Relaxed structures from a DFT study of an N vacancy near the interface of Al2O3 on Al0.25Ga0.75N(0001)

They can include metastable forms and reference structures, such as a clean host or a free molecule. Learned potentials proposed many of the starting structures, and made any amorphous part.

A periodic cell (Al71Ga56H4N74O79, charge -4, net moment 1 μB), relaxed in r2SCAN:
284
Lattice="11.4785 0 0 -0.4415 11.47 0 -0.3357 -0.4538 23.5157" pbc="T T T"
N 5.591 3.184 0.012
N 0.817 10.094 0.014
N 8.733 2.396 0.146
N 2.544 4.005 0.109
N 10.963 4.801 0.118
N 7.863 5.499 0.057
N 0.369 1.688 0.171
N 4.73 6.29 0.196
N 1.756 7.083 0.25
N 6.937 8.595 0.174
N 3.984 9.311 0.206
N 6.552 0.165 0.309
N 10.054 7.855 0.306
N 9.126 10.921 0.315
Al 5.186 1.458 0.729
Ga 2.191 2.175 0.724
Ga 7.366 3.725 0.708
Ga 2.602 10.629 0.702
Ga 10.492 3.004 0.767
Ga 4.331 4.466 0.782
Ga 1.237 5.265 0.822
Ga 9.592 6.019 0.836
Ga 6.556 6.77 0.798
Al 3.498 7.577 0.845
Ga 10.984 11.338 0.822
Al 8.303 0.715 0.898
Ga 0.378 8.366 0.866
Ga 8.688 9.097 0.921
Al 5.677 9.835 0.869
N 2.671 10.701 2.575
N 5.196 1.412 2.659
N 2.165 2.167 2.677
N 10.517 2.98 2.698
N 7.406 3.74 2.69
N 4.323 4.495 2.726
N 6.534 6.809 2.741
N 3.408 7.558 2.715
N 5.688 9.891 2.742
N 10.972 11.374 2.725
N 8.257 0.685 2.766
N 1.248 5.293 2.752
N 9.622 6.032 2.774
N 0.414 8.298 2.761
N 8.748 9.099 2.824
Al 6.516 0.184 3.348
Al 3.447 0.91 3.328
Ga 5.644 3.196 3.337
Ga 0.371 1.68 3.381
Ga 8.746 2.478 3.367
Ga 2.549 3.961 3.361
Ga 10.956 4.751 3.399
Ga 7.847 5.518 3.38
Ga 4.752 6.297 3.37
Al 1.685 7.051 3.397
Ga 10.127 7.84 3.422
Ga 6.978 8.596 3.43
Ga 3.856 9.384 3.354
Ga 9.224 10.9 3.429
Ga 0.961 10.155 3.574
N 6.53 0.18 5.244
N 3.394 0.862 5.231
N 0.276 1.849 5.296
N 8.765 2.49 5.324
N 5.642 3.208 5.29
N 2.559 3.93 5.306
N 7.819 5.559 5.33
N 4.808 6.315 5.322
N 1.702 6.912 5.263
N 3.82 9.387 5.291
N 10.903 4.738 5.355
N 10.09 7.883 5.363
N 7.011 8.576 5.378
N 9.222 10.863 5.37
Al 2.17 10.513 5.804
Ga 8.314 0.67 5.925
Ga 5.134 1.395 5.886
Ga 2.076 2.126 5.922
Ga 7.405 3.742 5.921
Ga 4.31 4.504 5.886
Ga 1.228 5.213 5.949
Ga 9.632 6.09 5.928
Al 6.534 6.822 5.913
Ga 3.388 7.594 5.9
Al 8.786 9.119 5.948
Ga 5.591 9.87 5.903
Al 10.482 2.993 5.955
Ga 0.52 8.491 5.971
Ga -0.3 11.351 5.993
N 4.254 4.49 7.842
N 6.516 6.808 7.809
N 2.517 10.585 7.816
N 8.251 0.712 7.898
N 5.131 1.44 7.854
N 2.032 2.217 7.936
N 10.466 2.923 7.879
N 7.417 3.698 7.887
N 1.239 5.197 7.948
N 9.59 6.013 7.882
N 3.411 7.608 7.88
N 8.731 9.106 7.858
N 5.555 9.871 7.869
N 0.307 8.252 8.026
N 11.349 -0.013 8.071
Ga 5.604 3.223 8.427
Ga 4.735 6.299 8.404
Ga 6.94 8.626 8.429
Al 3.805 9.38 8.437
Ga 6.471 0.189 8.482
Ga 3.352 0.88 8.466
Al 8.729 2.446 8.466
Al 2.556 3.947 8.471
Ga 10.89 4.728 8.505
Ga 7.821 5.522 8.463
Ga 1.657 7.03 8.522
Ga 10.028 7.787 8.534
Ga 0.752 10.086 8.489
Ga 9.162 10.9 8.526
Al 0.299 1.702 8.561
N 4.751 6.274 10.341
N 8.755 2.466 10.364
N 5.585 3.265 10.385
N 2.643 3.971 10.402
N 7.79 5.534 10.429
N 6.905 8.694 10.383
N 3.828 9.409 10.369
N 6.434 0.199 10.463
N 3.348 0.879 10.482
N 0.284 1.707 10.533
N 10.853 4.698 10.499
N 1.684 7.007 10.532
N 10.011 7.757 10.503
N 0.824 10.044 10.528
N 9.161 10.886 10.503
Ga 7.384 3.715 10.911
Ga 1.218 5.183 10.894
Ga 6.483 6.865 10.947
Ga 5.096 1.503 11.007
Ga 2.075 2.217 11.047
Al 10.436 2.936 11.049
Al 4.365 4.559 10.977
Ga 3.475 7.595 10.968
Ga 8.709 9.108 11.015
Al 5.563 9.904 10.97
Ga 8.239 0.686 11.074
Ga 0.317 8.255 11.116
Al 2.522 10.593 11.099
Ga -0.083 -0.181 11.159
Ga 9.518 6.005 11.181
H 8.204 0.756 12.611
O 1.135 4.959 12.741
O 6.581 7.327 12.733
O 5.333 9.894 12.728
O 7.329 3.395 12.766
O 4.718 4.757 12.756
O 3.866 7.48 12.787
O 4.744 2.014 12.863
O 10.395 2.966 12.891
O 9.029 8.97 12.855
O 2.584 10.792 12.921
O 1.878 2.397 13.004
O 8.976 6.099 13.038
O -0.273 10.733 13.009
O 0.205 7.88 13.072
Al 5.686 3.391 13.619
Al 8.137 7.637 13.557
Al 8.752 2.854 13.746
Al 0.528 3.507 13.651
Al 5.309 8.28 13.686
Al 3.969 6.031 13.797
Al 0.811 6.367 13.77
Al 4.167 10.723 13.821
Al 10.559 9.199 13.924
Al 3.331 2.157 13.985
Al 1.132 11.162 14.171
O 8.683 1.284 14.633
O -0.385 5.399 14.636
O 2.383 6.169 14.654
O 5.539 0.383 14.823
Al 9.316 5.708 14.808
O 6.945 8.55 14.766
O 4.141 3.531 14.855
O 5.084 6.757 14.926
O 4.235 9.296 14.866
O 3.092 0.706 15.024
O 0.434 0.82 15.043
O 9.56 7.606 15.012
O 6.675 2.904 15.093
O 9.018 3.949 15.065
O 0.763 9.676 15.136
O 9.477 10.192 15.133
Al 10.168 0.446 15.241
Al 7.036 1.08 15.432
O 0.843 3.362 15.395
O 7.505 5.838 15.549
Al 8.003 9.529 15.84
Al 6.492 7.225 16.012
Al 7.492 4.125 16.19
Al -0.126 4.74 16.328
Al 4.497 0.755 16.36
Al 2.341 6.343 16.422
O 7.259 10.999 16.402
Al 0.55 1.924 16.543
Al 4.353 3.861 16.592
Al 4.019 9.022 16.556
O 2.5 8.094 16.733
O 10.304 1.271 16.771
O 9.734 5.698 16.834
Al 0.986 9.131 16.775
O 0.744 6.107 16.931
Al 9.633 7.481 16.916
O 6.149 1.33 17.041
O 7.97 8.171 16.996
O 3.822 2.272 17.16
O 5.934 4.407 17.242
O 5.301 7.942 17.218
O 3.278 5.122 17.28
O 10.808 8.778 17.302
O 3.954 10.655 17.291
O -0.215 3.397 17.538
O 8.49 3.693 17.669
Al 7.17 0.281 17.926
Al 9.618 2.38 17.945
O 1.485 1.299 17.963
O 1.578 9.814 18.356
O 8.49 1.107 18.641
Al 9.081 5.246 18.556
Al 3.331 2.258 18.866
O 9.724 7.141 18.87
Al 5.076 7.578 18.945
Al 10.268 9.19 18.993
Al 1.519 -0.079 19.088
Al 5.908 4.55 19.07
O 5.905 10.701 19.079
O 2.115 3.593 19.178
Al 2.934 5.224 19.238
O 3.75 8.727 19.234
O 8.672 10.027 19.164
Al 4.088 10.568 19.209
O -0.635 10.909 19.183
Al 0.283 3.369 19.324
O 4.659 5.913 19.281
O 3.413 0.531 19.443
O 10.658 4.854 19.448
O 1.706 6.563 19.36
O 10.565 2.058 19.474
O 4.823 3.191 19.533
Al 1.955 8.368 19.514
Al 9.847 0.385 19.556
O 7.545 5.129 19.57
Al -0.171 6.57 19.679
Al 7.114 9.597 19.71
O 6.517 8.002 19.779
O 0.139 8.419 19.934
O 1.598 -0.341 20.986
O 6.731 2 21.197
O 0.555 3.549 21.195
O 3.062 5.033 21.155
O 3.993 10.525 21.153
O 9.287 0.518 21.273
O 2.068 8.598 21.317
O 3.401 2.218 21.367
O 5.808 4.683 21.4
O 10.817 6.279 21.434
Al 3.192 0.384 21.536
Al 5.247 2.853 21.457
O 8.951 3.765 21.458
Al 7.606 5.049 21.539
O 4.838 7.545 21.549
O 7.238 9.674 21.474
O 8.028 6.844 21.584
O 10.011 9.194 21.56
Al 0.486 9.522 21.621
Al 8.342 2.035 21.781
Al 2.243 3.563 21.763
Al 10.603 4.465 21.75
Al 6.637 7.989 21.765
Al 4.479 5.808 21.861
Al 3.692 8.914 21.885
Al 9.638 7.459 22.011
Al 8.75 10.391 22.03
H 0.024 1.213 22.665
H 1.385 6.644 22.746
H 6.251 -0.308 22.801
N 3.182 0.454 23.469

A periodic cell (Al71Ga56H4N74O79, charge -4, net moment 1 μB), relaxed in r2SCAN:
284
Lattice="11.4785 0 0 -0.4415 11.47 0 -0.3357 -0.4538 23.5157" pbc="T T T"
N 5.577 3.187 0.011
N 0.801 10.105 0.024
N 8.719 2.405 0.137
N 2.531 4.013 0.112
N 10.951 4.815 0.115
N 7.852 5.507 0.054
N 0.358 1.711 0.151
N 4.714 6.298 0.194
N 6.923 8.602 0.172
N 3.96 9.328 0.231
N 6.533 0.172 0.305
N 1.737 7.101 0.272
N 10.053 7.866 0.319
N 9.101 10.929 0.303
Al 5.17 1.464 0.73
Ga 2.179 2.184 0.724
Ga 7.353 3.733 0.7
Ga 2.568 10.633 0.741
Ga 10.477 3.018 0.753
Ga 4.321 4.473 0.777
Ga 1.224 5.275 0.818
Ga 9.58 6.028 0.834
Ga 6.544 6.774 0.792
Al 3.486 7.582 0.85
Ga 10.957 11.365 0.78
Al 8.282 0.726 0.882
Ga 0.366 8.391 0.894
Ga 8.675 9.103 0.913
Al 5.667 9.843 0.865
N 2.594 10.687 2.65
N 11.361 -0.048 2.679
N 5.169 1.405 2.664
N 2.154 2.172 2.683
N 10.504 2.998 2.69
N 7.393 3.745 2.685
N 4.315 4.497 2.723
N 6.526 6.811 2.736
N 3.402 7.561 2.723
N 5.67 9.896 2.74
N 8.229 0.697 2.751
N 1.238 5.31 2.752
N 9.618 6.048 2.777
N 0.413 8.35 2.812
N 8.736 9.103 2.819
Al 6.498 0.188 3.344
Al 3.43 0.914 3.342
Ga 5.634 3.198 3.333
Ga 0.354 1.711 3.356
Ga 8.733 2.486 3.357
Ga 2.543 3.974 3.355
Ga 10.948 4.764 3.395
Ga 7.842 5.522 3.377
Ga 4.751 6.293 3.368
Al 1.681 7.06 3.401
Ga 10.116 7.85 3.436
Ga 6.968 8.594 3.422
Ga 3.853 9.377 3.35
Ga 9.184 10.912 3.396
Ga 0.833 10.234 3.571
N 6.522 0.174 5.24
N 3.371 0.817 5.252
N 0.287 1.814 5.294
N 8.771 2.484 5.314
N 5.639 3.192 5.288
N 2.564 3.925 5.301
N 7.831 5.555 5.328
N 4.819 6.303 5.321
N 1.715 6.907 5.266
N 3.849 9.367 5.289
N 9.189 10.856 5.343
N 10.914 4.722 5.351
N 10.123 7.889 5.375
N 7.019 8.564 5.371
Ga 8.299 0.675 5.922
Ga 5.133 1.385 5.894
Ga 2.087 2.136 5.927
Al 10.486 2.979 5.95
Ga 7.409 3.736 5.918
Ga 4.319 4.495 5.89
Ga 9.646 6.083 5.93
Al 6.544 6.811 5.915
Ga 3.412 7.57 5.91
Al 8.79 9.103 5.939
Ga 5.621 9.861 5.906
Al 2.313 10.454 5.871
Ga -0.378 11.345 5.86
Ga 1.233 5.205 5.952
Ga 0.584 8.464 6.002
N 4.266 4.482 7.843
N 6.531 6.801 7.809
N 8.748 9.093 7.845
N 2.542 10.584 7.827
N -0.075 -0.05 7.948
N 8.272 0.701 7.891
N 5.148 1.431 7.856
N 2.051 2.209 7.929
N 10.481 2.901 7.867
N 7.431 3.689 7.883
N 1.252 5.19 7.945
N 9.608 5.998 7.881
N 3.427 7.603 7.884
N 5.571 9.864 7.867
N 0.326 8.245 8.018
Ga 5.619 3.217 8.432
Ga 4.752 6.289 8.411
Ga 6.958 8.617 8.433
Ga 6.492 0.179 8.489
Ga 3.376 0.883 8.484
Al 0.319 1.675 8.527
Al 8.742 2.436 8.462
Al 2.568 3.941 8.477
Ga 10.906 4.71 8.508
Ga 7.836 5.513 8.467
Ga 1.676 7.016 8.532
Ga 10.043 7.773 8.53
Al 3.831 9.368 8.455
Ga 0.781 10.066 8.512
Ga 9.199 10.886 8.489
N 4.765 6.266 10.345
N 8.77 2.454 10.357
N 5.599 3.256 10.387
N 2.657 3.961 10.403
N 7.806 5.524 10.431
N 6.924 8.688 10.383
N 3.846 9.402 10.375
N 6.456 0.191 10.468
N 3.365 0.87 10.487
N 0.294 1.681 10.501
N 10.869 4.682 10.497
N 1.696 6.998 10.532
N 10.031 7.745 10.497
N 0.842 10.036 10.525
N 9.201 10.874 10.461
Ga 7.4 3.704 10.913
Ga 1.231 5.172 10.899
Ga 5.114 1.495 11.019
Ga 2.081 2.205 11.045
Al 10.453 2.919 11.039
Al 4.379 4.551 10.982
Ga 6.499 6.857 10.951
Ga 3.488 7.584 10.975
Ga 8.733 9.101 11.001
Al 5.583 9.898 10.978
Ga 8.271 0.669 11.059
Ga 0.33 8.244 11.128
Al 2.54 10.586 11.108
Ga -0.064 -0.191 11.169
Ga 9.533 5.993 11.186
H 8.277 0.704 12.597
O 1.147 4.957 12.746
O 6.587 7.327 12.735
O 5.343 9.889 12.733
O 7.339 3.371 12.766
O 4.736 4.756 12.757
O 3.872 7.472 12.793
O 9.041 8.971 12.845
O 4.746 2.016 12.868
O 10.407 2.954 12.885
O 2.592 10.785 12.925
O 1.876 2.389 13
O 8.978 6.1 13.04
O -0.261 10.728 13.01
O 0.213 7.878 13.078
Al 5.693 3.389 13.621
Al 8.144 7.642 13.554
Al 8.767 2.851 13.745
Al 0.533 3.505 13.653
Al 5.314 8.274 13.69
Al 3.976 6.021 13.804
Al 0.818 6.364 13.775
Al 4.176 10.719 13.822
Al 10.565 9.196 13.93
Al 3.33 2.161 13.986
Al 1.139 11.164 14.177
O 8.681 1.284 14.632
O -0.383 5.394 14.634
O 2.39 6.167 14.66
O 5.54 0.383 14.824
Al 9.317 5.709 14.809
O 6.95 8.55 14.766
O 4.137 3.542 14.853
O 5.09 6.755 14.93
O 4.24 9.294 14.869
O 3.09 0.709 15.024
O 0.434 0.818 15.047
O 9.565 7.609 15.011
O 6.67 2.907 15.1
O 9.019 3.948 15.064
O 0.764 9.677 15.139
O 9.477 10.194 15.13
Al 10.167 0.447 15.242
Al 7.035 1.083 15.435
O 0.847 3.361 15.398
O 7.509 5.839 15.555
Al 8.003 9.533 15.841
Al 6.496 7.227 16.016
Al 7.489 4.127 16.193
Al -0.125 4.742 16.329
Al 4.495 0.756 16.358
Al 2.342 6.346 16.426
O 7.259 11.001 16.403
Al 0.55 1.926 16.545
Al 4.351 3.865 16.591
Al 4.019 9.025 16.558
O 2.501 8.097 16.737
O 10.304 1.274 16.772
O 9.736 5.7 16.833
Al 0.987 9.132 16.778
O 0.744 6.111 16.929
Al 9.635 7.483 16.916
O 6.145 1.331 17.042
O 7.972 8.174 16.997
O 3.818 2.274 17.152
O 5.93 4.41 17.247
O 5.302 7.946 17.221
O 3.275 5.123 17.286
O 10.807 8.781 17.303
O 3.949 10.658 17.292
O -0.219 3.401 17.539
O 8.487 3.697 17.67
Al 7.164 0.282 17.927
Al 9.614 2.384 17.943
O 1.491 1.308 17.971
O 1.574 9.817 18.36
O 8.486 1.11 18.637
Al 9.075 5.251 18.557
Al 3.303 2.254 18.848
O 9.721 7.144 18.869
Al 5.067 7.581 18.946
Al 10.265 9.195 18.99
Al 1.516 -0.076 19.094
Al 5.896 4.552 19.075
O 5.899 10.701 19.079
O 2.102 3.597 19.18
Al 2.926 5.224 19.241
O 3.744 8.733 19.238
O 8.668 10.027 19.168
Al 4.081 10.573 19.212
O -0.639 10.915 19.179
Al 0.274 3.375 19.327
O 4.649 5.919 19.289
O 3.405 0.533 19.447
O 1.699 6.567 19.363
O 10.559 2.062 19.473
O 4.798 3.196 19.533
O 10.649 4.858 19.454
Al 1.951 8.371 19.52
Al 9.842 0.39 19.554
O 7.536 5.135 19.57
Al -0.177 6.576 19.682
Al 7.107 9.594 19.705
O 6.507 8 19.783
O 0.132 8.426 19.938
O 1.588 -0.339 20.993
O 6.718 2.007 21.189
O 0.544 3.551 21.197
O 3.051 5.034 21.157
O 3.982 10.531 21.164
O 9.274 0.524 21.267
O 2.058 8.601 21.327
O 3.387 2.214 21.385
Al 5.23 2.855 21.449
O 5.797 4.688 21.397
O 10.813 6.288 21.438
Al 3.179 0.384 21.55
O 8.941 3.772 21.454
Al 7.597 5.057 21.534
O 7.224 9.678 21.469
O 8.024 6.853 21.59
O 4.822 7.558 21.561
O 10.005 9.201 21.567
Al 0.476 9.525 21.625
Al 10.592 4.473 21.744
Al 8.33 2.042 21.77
Al 2.231 3.565 21.764
Al 6.625 7.994 21.762
Al 4.466 5.815 21.858
Al 3.677 8.925 21.903
Al 9.634 7.467 22.018
Al 8.734 10.396 22.018
H 0.023 1.254 22.645
H 6.225 -0.301 22.796
H 1.352 6.675 22.768
N 3.164 0.446 23.494

A periodic cell (Al71Ga56H4N74O79, charge -3), relaxed in r2SCAN:
284
Lattice="11.4785 0 0 -0.4415 11.47 0 -0.3357 -0.4538 23.5157" pbc="T T T"
N 3.469 0.891 0.016
N 5.556 3.189 0.019
N 0.775 10.118 0.042
N 0.34 1.735 0.135
N 8.7 2.416 0.131
N 2.512 4.023 0.119
N 10.934 4.83 0.11
N 7.835 5.516 0.056
N 4.692 6.308 0.2
N 6.899 8.611 0.176
N 6.503 0.179 0.305
N 1.71 7.121 0.3
N 10.041 7.877 0.331
N 3.923 9.348 0.268
N 9.068 10.938 0.291
Al 5.144 1.469 0.739
Ga 2.159 2.196 0.728
Ga 10.454 3.037 0.739
Ga 7.333 3.74 0.694
Ga 10.918 11.393 0.739
Ga 4.304 4.48 0.776
Ga 1.204 5.285 0.818
Ga 9.562 6.036 0.832
Ga 6.525 6.78 0.789
Ga 2.518 10.636 0.802
Al 8.252 0.738 0.867
Al 3.467 7.588 0.863
Ga 0.343 8.414 0.92
Ga 8.652 9.111 0.904
Al 5.645 9.852 0.87
N 11.292 0.011 2.631
N 8.19 0.714 2.737
N 5.131 1.396 2.677
N 2.138 2.179 2.692
N 10.481 3.025 2.68
N 7.374 3.751 2.682
N 4.302 4.5 2.724
N 6.514 6.814 2.735
N 3.392 7.565 2.738
N 5.641 9.903 2.747
N 1.226 5.329 2.757
N 9.607 6.062 2.777
N 8.716 9.111 2.812
N 2.487 10.667 2.762
N 0.4 8.393 2.861
Al 6.473 0.193 3.346
Ga 0.329 1.749 3.327
Ga 8.715 2.497 3.346
Ga 5.619 3.197 3.332
Al 3.401 0.915 3.367
Ga 2.533 3.986 3.354
Ga 10.936 4.781 3.392
Ga 7.832 5.525 3.374
Ga 4.747 6.29 3.369
Al 1.675 7.071 3.409
Ga 10.091 7.857 3.442
Ga 6.95 8.593 3.416
Ga 3.84 9.372 3.363
Ga 9.127 10.928 3.363
Ga 0.662 10.288 3.571
N 6.516 0.171 5.242
N 3.361 0.787 5.283
N 0.299 1.8 5.279
N 8.777 2.482 5.303
N 5.642 3.182 5.287
N 2.569 3.926 5.301
N 10.927 4.718 5.348
N 7.844 5.551 5.324
N 4.835 6.288 5.322
N 1.735 6.921 5.277
N 3.901 9.341 5.303
N 9.141 10.852 5.315
N 10.147 7.894 5.379
N 7.031 8.549 5.364
Ga -0.449 11.351 5.706
Ga 8.286 0.686 5.918
Ga 5.144 1.386 5.908
Ga 2.095 2.144 5.934
Al 10.492 2.974 5.942
Ga 7.417 3.735 5.916
Ga 4.329 4.485 5.896
Ga 9.658 6.079 5.931
Al 6.56 6.799 5.918
Ga 3.452 7.543 5.926
Al 8.792 9.09 5.926
Ga 5.668 9.853 5.917
Ga 1.24 5.206 5.956
Ga 0.63 8.447 5.999
Al 2.503 10.443 5.971
N -0.002 -0.096 7.794
N 4.286 4.474 7.846
N 6.555 6.793 7.811
N 8.776 9.079 7.828
N 8.304 0.691 7.883
N 5.178 1.424 7.864
N 2.079 2.2 7.925
N 10.507 2.88 7.855
N 7.453 3.682 7.879
N 1.273 5.185 7.943
N 9.635 5.988 7.879
N 3.457 7.597 7.893
N 5.607 9.855 7.875
N 2.602 10.58 7.87
N 0.365 8.249 7.984
Ga 5.645 3.213 8.439
Ga 4.78 6.277 8.421
Ga 6.991 8.606 8.44
Ga 9.25 10.87 8.434
Ga 6.526 0.172 8.502
Ga 3.415 0.894 8.511
Al 0.348 1.642 8.481
Al 8.764 2.429 8.458
Al 2.589 3.937 8.482
Ga 10.929 4.693 8.508
Ga 7.862 5.505 8.469
Ga 1.704 7.007 8.536
Ga 10.078 7.765 8.514
Al 3.883 9.349 8.49
Ga 0.826 10.053 8.519
N 8.793 2.445 10.35
N 4.79 6.258 10.35
N 5.622 3.249 10.39
N 2.676 3.952 10.404
N 7.83 5.514 10.431
N 6.958 8.68 10.385
N 3.881 9.391 10.394
N 9.252 10.862 10.406
N 6.488 0.184 10.478
N 3.392 0.866 10.497
N 0.315 1.653 10.463
N 10.894 4.668 10.493
N 1.719 6.993 10.527
N 10.069 7.734 10.479
N 0.872 10.028 10.514
Ga 7.425 3.693 10.915
Ga 1.251 5.166 10.902
Ga 8.318 0.652 11.041
Ga 5.144 1.491 11.033
Ga 2.095 2.196 11.041
Al 10.478 2.901 11.028
Al 4.401 4.542 10.987
Ga 6.526 6.847 10.957
Ga 3.513 7.572 10.986
Ga 8.772 9.095 10.982
Al 5.62 9.889 10.993
Ga 0.356 8.235 11.136
Al 2.57 10.579 11.117
Ga -0.036 -0.203 11.167
Ga 9.558 5.984 11.184
H 8.38 0.648 12.579
O 1.164 4.958 12.746
O 6.603 7.322 12.736
O 5.366 9.882 12.742
O 7.353 3.348 12.764
O 4.757 4.755 12.758
O 3.884 7.461 12.8
O 9.065 8.97 12.828
O 4.753 2.019 12.87
O 10.425 2.945 12.875
O 2.609 10.78 12.929
O 1.88 2.387 12.991
O 8.995 6.1 13.032
O -0.239 10.724 13
O 0.232 7.876 13.076
Al 8.162 7.646 13.549
Al 5.704 3.387 13.624
Al 8.786 2.846 13.741
Al 0.541 3.509 13.654
Al 5.328 8.264 13.698
Al 3.987 6.01 13.814
Al 0.831 6.361 13.781
Al 4.192 10.707 13.823
Al 10.579 9.197 13.931
Al 3.333 2.166 13.985
Al 1.148 11.169 14.184
O 8.678 1.281 14.626
O -0.376 5.386 14.628
O 2.4 6.165 14.666
O 5.536 0.386 14.824
O 4.133 3.553 14.85
Al 9.323 5.705 14.806
O 6.962 8.548 14.763
O 5.102 6.75 14.935
O 4.251 9.288 14.872
O 3.082 0.718 15.025
O 0.43 0.817 15.046
O 9.575 7.608 15.004
O 6.666 2.911 15.106
O 9.023 3.945 15.06
O 0.764 9.678 15.139
O 9.477 10.194 15.121
Al 10.163 0.447 15.245
Al 7.033 1.086 15.435
O 0.854 3.359 15.399
O 7.517 5.839 15.555
Al 8.005 9.536 15.839
Al 6.505 7.227 16.02
Al 7.489 4.13 16.194
Al -0.122 4.744 16.33
Al 4.491 0.757 16.357
Al 2.344 6.35 16.43
O 7.259 11.003 16.403
Al 0.549 1.928 16.545
Al 4.348 3.869 16.591
Al 4.02 9.028 16.561
O 2.503 8.101 16.738
O 10.302 1.279 16.771
O 9.739 5.699 16.832
Al 0.987 9.132 16.781
O 0.742 6.121 16.922
Al 9.639 7.482 16.912
O 6.139 1.331 17.041
O 7.976 8.175 16.994
O 3.814 2.277 17.147
O 5.925 4.416 17.249
O 5.303 7.948 17.224
O 3.269 5.123 17.293
O 10.805 8.784 17.302
O 3.94 10.661 17.293
O -0.221 3.406 17.541
O 8.482 3.703 17.672
Al 7.157 0.282 17.927
Al 9.608 2.387 17.942
O 1.492 1.315 17.976
O 1.566 9.818 18.366
O 8.479 1.112 18.634
Al 9.067 5.255 18.558
Al 3.278 2.25 18.833
O 9.716 7.144 18.867
Al 5.052 7.584 18.946
Al 10.259 9.201 18.985
Al 1.508 -0.074 19.098
Al 5.881 4.555 19.076
O 5.888 10.702 19.079
O 2.089 3.598 19.188
Al 2.915 5.224 19.245
O 3.732 8.738 19.246
O 8.66 10.026 19.178
Al 4.069 10.577 19.217
O -0.648 10.921 19.176
Al 0.263 3.377 19.331
O 4.635 5.925 19.3
O 1.686 6.571 19.368
O 3.392 0.535 19.455
O 10.55 2.065 19.473
O 4.772 3.202 19.537
O 10.638 4.86 19.469
Al 1.94 8.375 19.531
Al 9.833 0.394 19.553
O 7.523 5.141 19.572
Al -0.187 6.583 19.688
Al 7.094 9.59 19.702
O 6.489 7.997 19.793
O 0.119 8.434 19.946
O 1.57 -0.335 21.004
O 6.698 2.014 21.19
O 0.529 3.549 21.204
O 3.034 5.037 21.165
O 3.963 10.537 21.183
O 9.259 0.533 21.264
O 2.04 8.603 21.343
O 3.371 2.208 21.412
Al 5.209 2.86 21.444
O 5.78 4.695 21.404
O 10.802 6.3 21.445
O 8.924 3.779 21.455
Al 7.581 5.065 21.53
O 7.202 9.682 21.467
Al 3.159 0.382 21.568
O 8.011 6.863 21.601
O 4.797 7.573 21.583
O 9.993 9.209 21.581
Al 0.459 9.53 21.632
Al 10.577 4.482 21.732
Al 8.312 2.051 21.762
Al 2.216 3.567 21.768
Al 6.605 8.001 21.762
Al 4.448 5.824 21.858
Al 3.651 8.938 21.929
Al 9.623 7.475 22.026
Al 8.711 10.402 22.005
H 0.016 1.299 22.629
H 6.187 -0.295 22.795
H 1.318 6.706 22.797
